Relaxed structures from a DFT study of interstitial H at the coherent twin boundary on (112) in Mo (Im-3m)

They can include metastable forms and reference structures, such as a clean host or a free molecule. Learned potentials proposed many of the starting structures, and made any amorphous part.

A guest at one site (HMo168), relaxed in r2SCAN with the slip held:
169
Lattice="0 -8.9119 0 8.1861 4.4559 0 0 0 36.1514" pbc="T T T"
Mo 0.911 -6.683 1.235
Mo 3.64 -6.683 1.235
Mo 0.911 -2.227 1.235
Mo 3.64 -2.227 1.235
Mo 6.368 -2.227 1.235
Mo 6.369 2.229 1.235
Mo 0.001 -4.455 2.521
Mo 2.729 -4.455 2.521
Mo 5.458 -4.455 2.521
Mo 0.001 0.001 2.521
Mo 2.73 0.001 2.521
Mo 5.458 0.001 2.522
Mo 1.825 -6.684 3.811
Mo 1.825 -2.227 3.811
Mo 4.554 -2.228 3.811
Mo 7.283 -2.227 3.811
Mo 4.554 2.229 3.811
Mo 7.283 2.229 3.811
Mo 0.919 -4.456 5.09
Mo 3.648 -4.456 5.09
Mo 6.377 -4.456 5.09
Mo 0.92 0 5.09
Mo 3.648 0 5.09
Mo 6.377 0 5.09
Mo 2.722 -6.684 6.376
Mo 2.722 -2.228 6.376
Mo 5.45 -2.228 6.376
Mo 8.179 -2.228 6.376
Mo 5.45 2.227 6.376
Mo 8.179 2.228 6.376
Mo 1.821 -4.457 7.629
Mo 4.549 -4.457 7.629
Mo 7.278 -4.457 7.629
Mo 1.821 -0.001 7.629
Mo 4.55 -0.001 7.628
Mo 7.278 -0.001 7.629
Mo 0.891 -6.686 8.984
Mo 3.619 -6.686 8.984
Mo 0.891 -2.23 8.984
Mo 3.62 -2.23 8.984
Mo 6.349 -2.23 8.984
Mo 6.349 2.226 8.984
Mo 1.821 -4.457 10.339
Mo 4.549 -4.457 10.339
Mo 7.278 -4.457 10.339
Mo 1.821 -0.001 10.339
Mo 4.55 -0.001 10.34
Mo 7.278 -0.001 10.339
Mo 2.722 -6.684 11.592
Mo 2.722 -2.228 11.592
Mo 5.45 -2.228 11.592
Mo 8.179 -2.228 11.592
Mo 5.45 2.227 11.592
Mo 8.179 2.228 11.592
Mo 0.919 -4.456 12.878
Mo 3.648 -4.456 12.878
Mo 6.377 -4.456 12.878
Mo 0.92 0 12.878
Mo 3.648 0 12.878
Mo 6.377 0 12.878
Mo 1.825 -6.684 14.157
Mo 1.825 -2.227 14.157
Mo 4.554 -2.228 14.157
Mo 7.283 -2.227 14.157
Mo 4.554 2.229 14.157
Mo 7.283 2.229 14.157
Mo 0.001 -4.455 15.447
Mo 2.729 -4.455 15.447
Mo 5.458 -4.455 15.446
Mo 0.001 0.001 15.447
Mo 2.73 0.001 15.447
Mo 5.458 0.001 15.446
Mo 0.911 -6.683 16.733
Mo 3.64 -6.683 16.733
Mo 0.911 -2.227 16.733
Mo 3.64 -2.227 16.733
Mo 6.368 -2.227 16.733
Mo 6.369 2.229 16.732
Mo 1.822 -4.455 18.016
Mo 4.55 -4.455 18.016
Mo 7.279 -4.455 18.016
Mo 1.821 0.001 18.016
Mo 4.551 0.001 18.016
Mo 7.279 0.001 18.016
Mo 0.003 -6.683 19.3
Mo 2.731 -6.683 19.3
Mo 0.003 -2.227 19.3
Mo 2.732 -2.227 19.3
Mo 5.46 -2.227 19.3
Mo 5.46 2.229 19.3
Mo 0.913 -4.455 20.584
Mo 3.641 -4.455 20.585
Mo 6.37 -4.455 20.586
Mo 0.911 0.001 20.585
Mo 3.64 0 20.585
Mo 6.37 0.001 20.586
Mo 1.816 -6.684 21.876
Mo 1.816 -2.228 21.877
Mo 4.544 -2.227 21.877
Mo 7.272 -2.228 21.876
Mo 4.544 2.227 21.876
Mo 7.272 2.229 21.876
Mo 5.444 0 23.15
Mo 2.722 -4.457 23.151
Mo 5.449 -4.456 23.156
Mo 8.176 -4.456 23.157
Mo 2.716 -0.001 23.156
Mo 8.177 0 23.15
Mo 0.912 -6.686 24.44
Mo 3.644 -6.685 24.444
Mo 0.911 -2.23 24.443
Mo 3.644 -2.229 24.444
Mo 6.369 -2.231 24.442
Mo 6.367 2.23 24.44
Mo 1.838 -4.455 25.675
Mo 4.548 -4.457 25.702
Mo 7.272 -4.46 25.703
Mo 1.812 -0.003 25.701
Mo 4.53 -0.002 25.697
Mo 7.224 0.002 25.667
Mo 0.018 -6.697 27.06
Mo 2.75 -6.695 27.06
H 0.388 -4.676 27.06
Mo 0.005 -2.227 27.06
Mo 2.738 -2.227 27.06
Mo 5.457 -2.228 27.06
Mo 5.461 2.22 27.06
Mo 1.838 -4.455 28.445
Mo 4.548 -4.457 28.417
Mo 7.272 -4.46 28.416
Mo 1.812 -0.003 28.418
Mo 4.53 -0.002 28.423
Mo 7.224 0.002 28.452
Mo 0.912 -6.686 29.68
Mo 3.644 -6.685 29.675
Mo 0.911 -2.23 29.677
Mo 3.644 -2.229 29.676
Mo 6.369 -2.231 29.677
Mo 6.367 2.23 29.679
Mo 2.722 -4.457 30.969
Mo 5.449 -4.456 30.963
Mo 8.176 -4.456 30.962
Mo 2.716 -0.001 30.963
Mo 5.444 0 30.97
Mo 8.177 0 30.969
Mo 1.816 -6.684 32.244
Mo 1.816 -2.228 32.243
Mo 4.544 -2.227 32.243
Mo 7.272 -2.228 32.243
Mo 4.544 2.227 32.244
Mo 7.272 2.229 32.243
Mo 0.913 -4.455 33.535
Mo 3.641 -4.455 33.534
Mo 6.37 -4.455 33.534
Mo 0.911 0.001 33.534
Mo 3.64 0 33.534
Mo 6.37 0.001 33.534
Mo 0.003 -6.683 34.82
Mo 2.731 -6.683 34.819
Mo 0.003 -2.227 34.82
Mo 2.732 -2.227 34.819
Mo 5.46 -2.227 34.819
Mo 5.46 2.229 34.819
Mo 1.822 -4.455 36.104
Mo 4.55 -4.455 36.103
Mo 7.279 -4.455 36.103
Mo 1.821 0.001 36.103
Mo 4.551 0.001 36.103
Mo 7.279 0.001 36.104

A guest at one site (HMo168), relaxed in r2SCAN with the slip held:
169
Lattice="0 -8.9119 0 8.1861 4.4559 0 0 0 36.1514" pbc="T T T"
Mo 0.907 -6.689 1.238
Mo 3.637 -6.689 1.238
Mo 0.908 -2.233 1.238
Mo 3.636 -2.233 1.238
Mo 6.365 -2.234 1.238
Mo 6.365 2.223 1.238
Mo 2.726 -4.461 2.524
Mo 5.455 -4.461 2.524
Mo 2.726 -0.005 2.524
Mo 5.455 -0.005 2.524
Mo 8.184 -0.005 2.524
Mo 8.184 4.451 2.524
Mo 1.823 -6.687 3.814
Mo 1.823 -2.231 3.814
Mo 4.552 -2.231 3.813
Mo 7.281 -2.231 3.813
Mo 4.552 2.225 3.814
Mo 7.28 2.225 3.813
Mo 0.919 -4.457 5.092
Mo 3.647 -4.457 5.092
Mo 6.376 -4.457 5.092
Mo 0.919 -0.001 5.092
Mo 3.647 -0.001 5.092
Mo 6.376 -0.001 5.092
Mo 2.723 -6.682 6.378
Mo 2.723 -2.226 6.378
Mo 5.452 -2.226 6.378
Mo 8.18 -2.226 6.378
Mo 5.452 2.23 6.378
Mo 8.18 2.23 6.378
Mo 1.824 -4.45 7.631
Mo 4.553 -4.45 7.631
Mo 7.282 -4.45 7.631
Mo 1.824 0.006 7.631
Mo 4.553 0.006 7.631
Mo 7.282 0.006 7.631
Mo 0.903 -6.671 8.986
Mo 3.631 -6.671 8.986
Mo 0.902 -2.214 8.986
Mo 3.631 -2.215 8.986
Mo 6.359 -2.215 8.986
Mo 6.359 2.241 8.986
Mo 1.824 -4.45 10.341
Mo 4.553 -4.45 10.341
Mo 7.282 -4.45 10.341
Mo 1.824 0.006 10.341
Mo 4.553 0.006 10.341
Mo 7.282 0.006 10.341
Mo 2.723 -6.682 11.594
Mo 2.723 -2.226 11.594
Mo 5.452 -2.226 11.595
Mo 8.18 -2.226 11.594
Mo 5.452 2.23 11.594
Mo 8.18 2.23 11.594
Mo 0.919 -4.457 12.88
Mo 3.647 -4.457 12.88
Mo 6.376 -4.457 12.88
Mo 0.919 -0.001 12.88
Mo 3.647 -0.001 12.88
Mo 6.376 -0.001 12.88
Mo 1.823 -6.687 14.159
Mo 1.823 -2.231 14.159
Mo 4.552 -2.231 14.159
Mo 7.281 -2.231 14.159
Mo 4.552 2.225 14.159
Mo 7.28 2.225 14.159
Mo 2.726 -4.461 15.448
Mo 5.455 -4.461 15.448
Mo 2.726 -0.005 15.448
Mo 5.455 -0.005 15.448
Mo 8.184 -0.005 15.448
Mo 8.184 4.451 15.448
Mo 0.907 -6.689 16.734
Mo 3.637 -6.689 16.734
Mo 0.908 -2.233 16.734
Mo 3.636 -2.233 16.734
Mo 6.365 -2.234 16.734
Mo 6.365 2.223 16.734
Mo 1.818 -4.461 18.017
Mo 4.547 -4.461 18.017
Mo 7.276 -4.461 18.017
Mo 1.818 -0.005 18.017
Mo 4.547 -0.005 18.017
Mo 7.275 -0.005 18.017
Mo 0 -6.689 19.302
Mo 2.729 -6.688 19.301
Mo 0 -2.232 19.301
Mo 2.729 -2.233 19.301
Mo 5.458 -2.232 19.301
Mo 5.458 2.223 19.301
Mo 0.909 -4.459 20.586
Mo 3.64 -4.46 20.584
Mo 6.367 -4.459 20.586
Mo 0.911 -0.002 20.587
Mo 3.639 -0.003 20.587
Mo 6.368 -0.003 20.586
Mo 1.817 -6.684 21.877
Mo 1.815 -2.227 21.874
Mo 4.545 -2.228 21.876
Mo 7.272 -2.23 21.879
Mo 4.545 2.225 21.876
Mo 7.272 2.228 21.876
Mo 2.724 -4.452 23.144
Mo 5.449 -4.455 23.157
Mo 8.177 -4.454 23.155
Mo 2.721 0.001 23.159
Mo 5.45 0.002 23.155
Mo 8.175 0.001 23.151
Mo 0.916 -6.683 24.433
Mo 3.645 -6.678 24.447
Mo 0.913 -2.218 24.438
Mo 3.649 -2.219 24.441
Mo 6.373 -2.226 24.441
Mo 6.372 2.231 24.445
Mo 1.831 -4.408 25.648
Mo 7.271 -4.451 25.701
Mo 4.545 -4.449 25.701
Mo 1.812 0.006 25.7
Mo 4.549 0 25.697
Mo 7.256 0.01 25.694
Mo 2.817 -6.724 27.062
H 1.414 -5.509 27.062
Mo 0.02 -2.222 27.062
Mo 2.735 -2.206 27.062
Mo 5.459 -2.219 27.062
Mo 8.146 -2.249 27.062
Mo 5.486 2.238 27.062
Mo 7.271 -4.451 28.423
Mo 4.545 -4.449 28.423
Mo 1.812 0.006 28.424
Mo 4.549 0 28.427
Mo 7.256 0.01 28.429
Mo 1.831 -4.408 28.476
Mo 0.916 -6.683 29.691
Mo 3.645 -6.678 29.676
Mo 0.913 -2.218 29.685
Mo 3.649 -2.219 29.682
Mo 6.373 -2.226 29.683
Mo 6.372 2.231 29.679
Mo 2.724 -4.452 30.98
Mo 5.449 -4.455 30.967
Mo 8.177 -4.454 30.969
Mo 2.721 0.001 30.965
Mo 5.45 0.002 30.969
Mo 8.175 0.001 30.973
Mo 1.817 -6.684 32.247
Mo 1.815 -2.227 32.25
Mo 4.545 -2.228 32.248
Mo 7.272 -2.23 32.244
Mo 4.545 2.225 32.248
Mo 7.272 2.228 32.247
Mo 0.909 -4.459 33.538
Mo 3.64 -4.46 33.54
Mo 6.367 -4.459 33.537
Mo 0.911 -0.002 33.537
Mo 3.639 -0.003 33.537
Mo 6.368 -0.003 33.538
Mo 0 -6.689 34.822
Mo 2.729 -6.688 34.823
Mo 0 -2.232 34.823
Mo 2.729 -2.233 34.823
Mo 5.458 -2.232 34.822
Mo 5.458 2.223 34.822
Mo 1.818 -4.461 36.107
Mo 4.547 -4.461 36.106
Mo 7.276 -4.461 36.106
Mo 1.818 -0.005 36.106
Mo 4.547 -0.005 36.106
Mo 7.275 -0.005 36.107

A guest at one site (HMo168), relaxed in r2SCAN with the slip held:
169
Lattice="0 -8.9119 0 8.1861 4.4559 0 0 0 36.1514" pbc="T T T"
Mo 0.909 -6.686 1.237
Mo 3.639 -6.686 1.237
Mo 0.91 -2.23 1.237
Mo 3.639 -2.23 1.237
Mo 6.367 -2.23 1.237
Mo 6.368 2.226 1.237
Mo -0.001 -4.458 2.523
Mo 2.728 -4.458 2.523
Mo 5.457 -4.458 2.523
Mo -0.001 -0.002 2.523
Mo 2.728 -0.002 2.523
Mo 5.457 -0.002 2.523
Mo 1.824 -6.686 3.813
Mo 1.823 -2.23 3.813
Mo 4.552 -2.23 3.813
Mo 7.281 -2.23 3.813
Mo 4.552 2.226 3.813
Mo 7.281 2.226 3.812
Mo 0.917 -4.457 5.091
Mo 3.646 -4.457 5.091
Mo 6.375 -4.457 5.091
Mo 0.917 -0.001 5.091
Mo 3.646 -0.001 5.091
Mo 6.375 -0.001 5.091
Mo 2.719 -6.684 6.377
Mo 2.719 -2.228 6.377
Mo 5.448 -2.228 6.377
Mo 8.177 -2.228 6.377
Mo 5.448 2.228 6.377
Mo 8.177 2.228 6.377
Mo 1.818 -4.454 7.629
Mo 4.547 -4.454 7.629
Mo 7.276 -4.454 7.629
Mo 1.818 0.002 7.63
Mo 4.547 0.002 7.629
Mo 7.276 0.002 7.629
Mo 0.891 -6.679 8.984
Mo 3.62 -6.679 8.984
Mo 0.89 -2.224 8.984
Mo 3.619 -2.224 8.984
Mo 6.348 -2.224 8.984
Mo 6.348 2.232 8.984
Mo 1.823 -4.453 10.34
Mo 4.551 -4.453 10.34
Mo 7.28 -4.453 10.34
Mo 1.823 0.003 10.34
Mo 4.551 0.003 10.34
Mo 7.28 0.003 10.34
Mo 2.723 -6.682 11.592
Mo 2.723 -2.226 11.592
Mo 5.452 -2.226 11.592
Mo 8.18 -2.226 11.592
Mo 5.452 2.23 11.592
Mo 8.18 2.229 11.592
Mo 0.921 -4.455 12.878
Mo 3.65 -4.455 12.878
Mo 6.379 -4.455 12.878
Mo 0.921 0.001 12.878
Mo 3.65 0.001 12.878
Mo 6.378 0.001 12.878
Mo 1.827 -6.684 14.156
Mo 1.827 -2.228 14.156
Mo 4.555 -2.228 14.157
Mo 7.284 -2.228 14.156
Mo 4.556 2.228 14.156
Mo 7.285 2.228 14.157
Mo 0.002 -4.456 15.446
Mo 2.731 -4.456 15.447
Mo 5.46 -4.456 15.446
Mo 0.002 0 15.446
Mo 2.731 0 15.446
Mo 5.46 0 15.446
Mo 0.912 -6.685 16.732
Mo 3.641 -6.684 16.732
Mo 0.913 -2.228 16.732
Mo 3.641 -2.229 16.732
Mo 6.369 -2.228 16.732
Mo 6.37 2.227 16.732
Mo 1.823 -4.456 18.015
Mo 4.552 -4.456 18.016
Mo 7.28 -4.457 18.016
Mo 1.823 -0.001 18.015
Mo 4.551 -0.001 18.015
Mo 7.28 -0.001 18.015
Mo 0.003 -6.685 19.297
Mo 2.733 -6.685 19.298
Mo 0.003 -2.228 19.298
Mo 2.732 -2.229 19.3
Mo 5.461 -2.229 19.298
Mo 5.46 2.227 19.299
Mo 0.912 -4.456 20.583
Mo 3.642 -4.457 20.584
Mo 6.37 -4.457 20.587
Mo 0.912 0 20.585
Mo 3.642 -0.001 20.584
Mo 6.368 0 20.585
Mo 1.818 -6.684 21.866
Mo 1.815 -2.228 21.875
Mo 4.543 -2.229 21.878
Mo 7.269 -2.228 21.872
Mo 4.544 2.228 21.876
Mo 7.27 2.228 21.876
Mo 8.17 0.006 23.148
Mo 2.718 -4.456 23.155
Mo 5.444 -4.455 23.154
Mo 8.174 -4.458 23.156
Mo 2.717 -0.001 23.156
Mo 5.444 -0.003 23.156
Mo 0.889 -6.666 24.389
Mo 3.649 -6.683 24.44
Mo 0.909 -2.235 24.439
Mo 3.64 -2.235 24.444
Mo 6.361 -2.226 24.447
Mo 6.368 2.23 24.448
Mo 4.532 -4.453 25.703
Mo 7.249 -4.46 25.693
Mo 1.799 -4.441 25.699
Mo 1.829 -0.054 25.695
Mo 4.539 0.004 25.707
Mo 7.262 0.005 25.697
H 1.367 -7.212 26.101
Mo 2.812 -6.651 27.108
Mo 0.005 -2.221 27.066
Mo 2.718 -2.233 27.068
Mo 5.44 -2.22 27.067
Mo 8.117 -2.202 27.112
Mo 5.481 2.238 27.069
Mo 1.817 -4.453 28.422
Mo 4.552 -4.445 28.431
Mo 7.27 -4.448 28.422
Mo 1.82 -0.001 28.434
Mo 4.542 -0.001 28.426
Mo 7.265 0.004 28.422
Mo 0.916 -6.68 29.683
Mo 3.648 -6.681 29.679
Mo 0.914 -2.227 29.678
Mo 3.643 -2.226 29.683
Mo 6.368 -2.223 29.693
Mo 6.374 2.231 29.682
Mo 2.721 -4.455 30.966
Mo 5.451 -4.455 30.969
Mo 8.178 -4.453 30.968
Mo 2.719 0.002 30.966
Mo 5.449 0.002 30.968
Mo 8.179 0.001 30.967
Mo 1.818 -6.684 32.245
Mo 1.815 -2.228 32.247
Mo 4.543 -2.227 32.249
Mo 7.274 -2.227 32.246
Mo 4.546 2.228 32.249
Mo 7.274 2.228 32.247
Mo 0.913 -4.457 33.536
Mo 3.642 -4.457 33.536
Mo 6.371 -4.456 33.536
Mo 0.912 -0.001 33.535
Mo 3.641 -0.001 33.536
Mo 6.371 -0.001 33.536
Mo 0.003 -6.685 34.822
Mo 2.731 -6.686 34.823
Mo 0.003 -2.229 34.822
Mo 2.731 -2.229 34.822
Mo 5.46 -2.23 34.822
Mo 5.46 2.227 34.821
Mo 1.821 -4.458 36.105
Mo 4.549 -4.458 36.105
Mo 7.278 -4.458 36.105
Mo 1.821 -0.002 36.105
Mo 4.549 -0.002 36.105
Mo 7.278 -0.002 36.105

A guest at one site (HMo168), relaxed in r2SCAN with the slip held:
169
Lattice="0 -8.9119 0 8.1861 4.4559 0 0 0 36.1514" pbc="T T T"
Mo 0.908 -6.68 1.235
Mo 3.637 -6.68 1.235
Mo 0.908 -2.224 1.235
Mo 3.637 -2.224 1.235
Mo 6.365 -2.224 1.235
Mo 6.366 2.232 1.235
Mo 2.727 -4.452 2.52
Mo 5.455 -4.453 2.52
Mo 8.184 -4.452 2.52
Mo 2.727 0.003 2.52
Mo 5.455 0.003 2.52
Mo 8.184 0.004 2.52
Mo 1.824 -6.682 3.81
Mo 1.824 -2.226 3.81
Mo 4.552 -2.226 3.81
Mo 7.281 -2.226 3.81
Mo 4.552 2.23 3.81
Mo 7.281 2.23 3.81
Mo 0.919 -4.456 5.088
Mo 3.648 -4.456 5.088
Mo 6.376 -4.456 5.089
Mo 0.919 0 5.088
Mo 3.648 0 5.088
Mo 6.376 0 5.088
Mo 2.723 -6.687 6.374
Mo 2.723 -2.231 6.374
Mo 5.451 -2.231 6.374
Mo 8.18 -2.231 6.374
Mo 5.452 2.225 6.374
Mo 8.18 2.225 6.374
Mo 1.824 -4.463 7.627
Mo 4.553 -4.463 7.628
Mo 7.281 -4.463 7.628
Mo 1.824 -0.007 7.627
Mo 4.553 -0.007 7.628
Mo 7.281 -0.007 7.628
Mo 0.901 -6.698 8.983
Mo 3.629 -6.698 8.983
Mo 0.901 -2.242 8.983
Mo 3.629 -2.242 8.983
Mo 6.358 -2.242 8.983
Mo 6.358 2.214 8.983
Mo 1.824 -4.462 10.338
Mo 4.553 -4.462 10.338
Mo 7.282 -4.462 10.338
Mo 1.824 -0.006 10.338
Mo 4.553 -0.006 10.338
Mo 7.281 -0.006 10.338
Mo 2.723 -6.686 11.592
Mo 2.723 -2.229 11.592
Mo 5.452 -2.23 11.592
Mo 8.18 -2.23 11.592
Mo 5.452 2.226 11.592
Mo 8.18 2.226 11.591
Mo 0.919 -4.455 12.877
Mo 3.648 -4.455 12.877
Mo 6.377 -4.455 12.878
Mo 0.919 0.002 12.878
Mo 3.648 0.001 12.877
Mo 6.376 0.002 12.878
Mo 1.824 -6.68 14.156
Mo 1.825 -2.224 14.155
Mo 4.554 -2.224 14.156
Mo 7.282 -2.224 14.156
Mo 4.553 2.232 14.156
Mo 7.282 2.232 14.155
Mo -0.001 -8.906 15.445
Mo 2.729 -4.451 15.444
Mo 5.456 -4.451 15.445
Mo 2.728 0.005 15.446
Mo 5.457 0.005 15.445
Mo 8.185 0.005 15.444
Mo 0.909 -6.678 16.732
Mo 3.639 -6.679 16.731
Mo 0.909 -2.222 16.73
Mo 3.639 -2.222 16.732
Mo 6.367 -2.223 16.733
Mo 6.366 2.234 16.731
Mo 4.549 -4.451 18.016
Mo 7.275 -4.451 18.017
Mo 1.823 -4.45 18.006
Mo 1.821 0.005 18.017
Mo 4.549 0.006 18.017
Mo 7.275 0.006 18.011
Mo 0 -6.683 19.301
Mo 2.731 -6.682 19.299
Mo 2.734 -2.222 19.299
Mo 5.459 -2.224 19.301
Mo 5.458 2.229 19.303
Mo 8.183 2.238 19.295
Mo 0.896 -4.43 20.529
Mo 3.651 -4.453 20.582
Mo 6.369 -4.454 20.592
Mo 0.908 -0.008 20.586
Mo 3.643 -0.008 20.589
Mo 6.363 0.004 20.592
Mo 1.833 -6.757 21.873
Mo 1.814 -2.217 21.886
Mo 4.545 -2.226 21.885
Mo 7.261 -2.235 21.882
Mo 4.546 2.228 21.887
Mo 7.27 2.231 21.883
H 1.346 -5.03 22.205
Mo 5.459 -4.456 23.168
Mo 8.172 -4.462 23.171
Mo 2.769 -4.438 23.205
Mo 2.72 -0.014 23.171
Mo 5.436 -0.002 23.17
Mo 8.119 0.018 23.211
Mo 0.914 -6.695 24.471
Mo 3.644 -6.69 24.458
Mo 0.914 -2.231 24.462
Mo 3.649 -2.228 24.462
Mo 6.37 -2.236 24.461
Mo 6.366 2.229 24.462
Mo 1.812 -4.462 25.719
Mo 4.548 -4.463 25.72
Mo 7.274 -4.464 25.712
Mo 1.814 -0.009 25.713
Mo 4.539 -0.008 25.715
Mo 7.263 -0.008 25.725
Mo 0.016 -6.701 27.07
Mo 2.745 -6.697 27.07
Mo 0.012 -2.242 27.069
Mo 2.743 -2.244 27.07
Mo 5.472 -2.245 27.072
Mo 5.469 2.214 27.072
Mo 1.817 -4.464 28.426
Mo 4.545 -4.464 28.428
Mo 7.273 -4.465 28.426
Mo 1.817 -0.008 28.424
Mo 4.547 -0.008 28.426
Mo 7.275 -0.008 28.429
Mo 0.917 -6.689 29.679
Mo 3.645 -6.688 29.679
Mo 0.916 -2.231 29.679
Mo 3.645 -2.231 29.68
Mo 6.374 -2.233 29.68
Mo 6.374 2.225 29.68
Mo 2.719 -4.457 30.965
Mo 5.448 -4.457 30.966
Mo 8.177 -4.457 30.965
Mo 2.72 -0.001 30.965
Mo 5.448 -0.001 30.966
Mo 8.177 -0.001 30.965
Mo 1.814 -6.683 32.243
Mo 1.814 -2.227 32.243
Mo 4.543 -2.227 32.244
Mo 7.271 -2.227 32.243
Mo 4.543 2.229 32.244
Mo 7.271 2.229 32.243
Mo 0.91 -4.453 33.534
Mo 3.639 -4.453 33.533
Mo 6.368 -4.453 33.533
Mo 0.91 0.003 33.533
Mo 3.639 0.003 33.533
Mo 6.368 0.003 33.533
Mo 0 -6.68 34.819
Mo 2.729 -6.68 34.819
Mo 0 -2.224 34.819
Mo 2.729 -2.224 34.819
Mo 5.457 -2.224 34.819
Mo 5.457 2.232 34.819
Mo 1.818 -4.451 36.103
Mo 4.547 -4.451 36.103
Mo 7.276 -4.452 36.103
Mo 1.818 0.004 36.102
Mo 4.547 0.004 36.103
Mo 7.276 0.004 36.103

A guest at one site (HMo168), relaxed in r2SCAN with the slip held:
169
Lattice="0 -8.9119 0 8.1861 4.4559 0 0 0 36.1514" pbc="T T T"
Mo 0.854 -6.666 1.19
Mo 3.695 -6.663 1.192
Mo 0.907 -2.234 1.228
Mo 3.64 -2.24 1.228
Mo 6.356 -2.23 1.229
Mo 6.38 2.227 1.23
H 2.274 -7.23 2.204
Mo 5.46 -4.455 2.522
Mo 2.729 -4.446 2.521
Mo 2.743 -0.067 2.532
Mo 5.461 -0.002 2.519
Mo 8.185 0.001 2.523
Mo 8.175 4.447 2.525
Mo 1.823 -2.239 3.819
Mo 4.555 -2.237 3.816
Mo 7.278 -2.228 3.814
Mo 4.566 2.227 3.824
Mo 7.284 2.227 3.814
Mo 1.809 -6.662 3.883
Mo 3.652 -4.454 5.099
Mo 6.378 -4.455 5.097
Mo 0.915 -4.45 5.105
Mo 0.919 -0.003 5.099
Mo 3.65 -0.003 5.099
Mo 6.377 -0.004 5.096
Mo 2.725 -6.682 6.398
Mo 2.724 -2.227 6.384
Mo 5.453 -2.227 6.383
Mo 8.177 -2.226 6.393
Mo 5.451 2.229 6.384
Mo 8.178 2.229 6.384
Mo 1.822 -4.452 7.641
Mo 4.553 -4.453 7.637
Mo 7.28 -4.454 7.637
Mo 1.823 0.002 7.639
Mo 4.553 0.002 7.638
Mo 7.278 0.004 7.64
Mo 0.892 -6.678 8.996
Mo 3.624 -6.678 8.995
Mo 0.894 -2.221 8.995
Mo 3.622 -2.223 8.994
Mo 6.35 -2.223 8.995
Mo 6.352 2.234 8.994
Mo 4.549 -4.452 10.349
Mo 7.277 -4.453 10.348
Mo 1.82 0.003 10.35
Mo 4.549 0.002 10.349
Mo 7.278 0.002 10.349
Mo 1.821 -4.452 10.35
Mo 2.72 -6.683 11.603
Mo 2.721 -2.226 11.602
Mo 5.449 -2.227 11.602
Mo 8.178 -2.227 11.603
Mo 5.45 2.229 11.602
Mo 8.178 2.23 11.602
Mo 0.919 -4.455 12.888
Mo 3.647 -4.456 12.888
Mo 6.376 -4.456 12.888
Mo 0.918 0 12.888
Mo 3.647 0 12.888
Mo 6.376 0 12.888
Mo 1.824 -6.685 14.166
Mo 1.824 -2.229 14.166
Mo 4.553 -2.229 14.166
Mo 7.281 -2.229 14.166
Mo 4.553 2.227 14.166
Mo 7.282 2.227 14.166
Mo 0 -4.458 15.456
Mo 2.728 -4.457 15.456
Mo 5.457 -4.457 15.456
Mo 0 -0.001 15.456
Mo 2.728 -0.001 15.456
Mo 5.457 -0.001 15.456
Mo 0.91 -6.686 16.742
Mo 3.639 -6.686 16.742
Mo 0.91 -2.23 16.742
Mo 3.639 -2.23 16.742
Mo 6.367 -2.23 16.742
Mo 6.368 2.226 16.742
Mo 1.821 -4.458 18.025
Mo 4.549 -4.458 18.025
Mo 7.278 -4.458 18.025
Mo 1.821 -0.002 18.025
Mo 4.549 -0.002 18.025
Mo 7.278 -0.002 18.025
Mo 0.002 -6.686 19.309
Mo 2.731 -6.686 19.309
Mo 0.002 -2.23 19.309
Mo 2.731 -2.23 19.309
Mo 5.459 -2.23 19.309
Mo 5.459 2.226 19.309
Mo 0.912 -4.457 20.594
Mo 3.641 -4.457 20.594
Mo 6.369 -4.457 20.594
Mo 0.912 -0.001 20.594
Mo 3.641 -0.001 20.594
Mo 6.369 -0.001 20.594
Mo 1.815 -6.685 21.884
Mo 1.815 -2.229 21.884
Mo 4.544 -2.229 21.884
Mo 7.272 -2.229 21.884
Mo 4.544 2.227 21.884
Mo 7.272 2.227 21.884
Mo 2.72 -4.456 23.162
Mo 5.448 -4.456 23.162
Mo 8.177 -4.456 23.162
Mo 2.72 0 23.162
Mo 5.448 0 23.162
Mo 8.177 0 23.162
Mo 0.915 -6.682 24.448
Mo 3.644 -6.682 24.448
Mo 0.915 -2.227 24.448
Mo 3.644 -2.227 24.448
Mo 6.373 -2.226 24.448
Mo 6.373 2.229 24.449
Mo 1.814 -4.453 25.702
Mo 4.543 -4.453 25.701
Mo 7.271 -4.452 25.701
Mo 1.814 0.003 25.702
Mo 4.542 0.003 25.701
Mo 7.271 0.003 25.702
Mo 0.007 -6.678 27.057
Mo 2.736 -6.678 27.057
Mo 0.007 -2.222 27.057
Mo 2.735 -2.222 27.057
Mo 5.464 -2.222 27.057
Mo 5.464 2.234 27.056
Mo 1.812 -4.452 28.413
Mo 4.542 -4.453 28.412
Mo 7.27 -4.453 28.412
Mo 1.813 0.003 28.412
Mo 4.542 0.003 28.413
Mo 7.27 0.004 28.412
Mo 0.915 -6.682 29.665
Mo 3.643 -6.682 29.665
Mo 0.915 -2.226 29.665
Mo 3.643 -2.226 29.665
Mo 6.372 -2.226 29.666
Mo 6.371 2.23 29.666
Mo 2.718 -4.455 30.952
Mo 5.446 -4.455 30.951
Mo 8.176 -4.455 30.952
Mo 2.719 0.001 30.952
Mo 5.447 0.001 30.951
Mo 8.176 0.001 30.952
Mo 1.813 -6.684 32.229
Mo 1.815 -2.228 32.23
Mo 4.543 -2.228 32.23
Mo 7.271 -2.228 32.227
Mo 4.542 2.228 32.231
Mo 7.272 2.228 32.229
Mo 0.91 -4.456 33.521
Mo 3.64 -4.457 33.52
Mo 6.369 -4.457 33.519
Mo 0.91 0 33.52
Mo 3.641 0.001 33.52
Mo 6.367 0 33.52
Mo 2.728 -6.684 34.804
Mo 0.003 -2.229 34.809
Mo 2.73 -2.229 34.808
Mo 5.457 -2.228 34.806
Mo 8.181 -2.229 34.799
Mo 5.463 2.228 34.802
Mo 1.821 -4.456 36.09
Mo 4.554 -4.452 36.089
Mo 7.276 -4.461 36.092
Mo 1.82 -0.01 36.082
Mo 4.549 -0.004 36.094
Mo 7.272 0.003 36.09
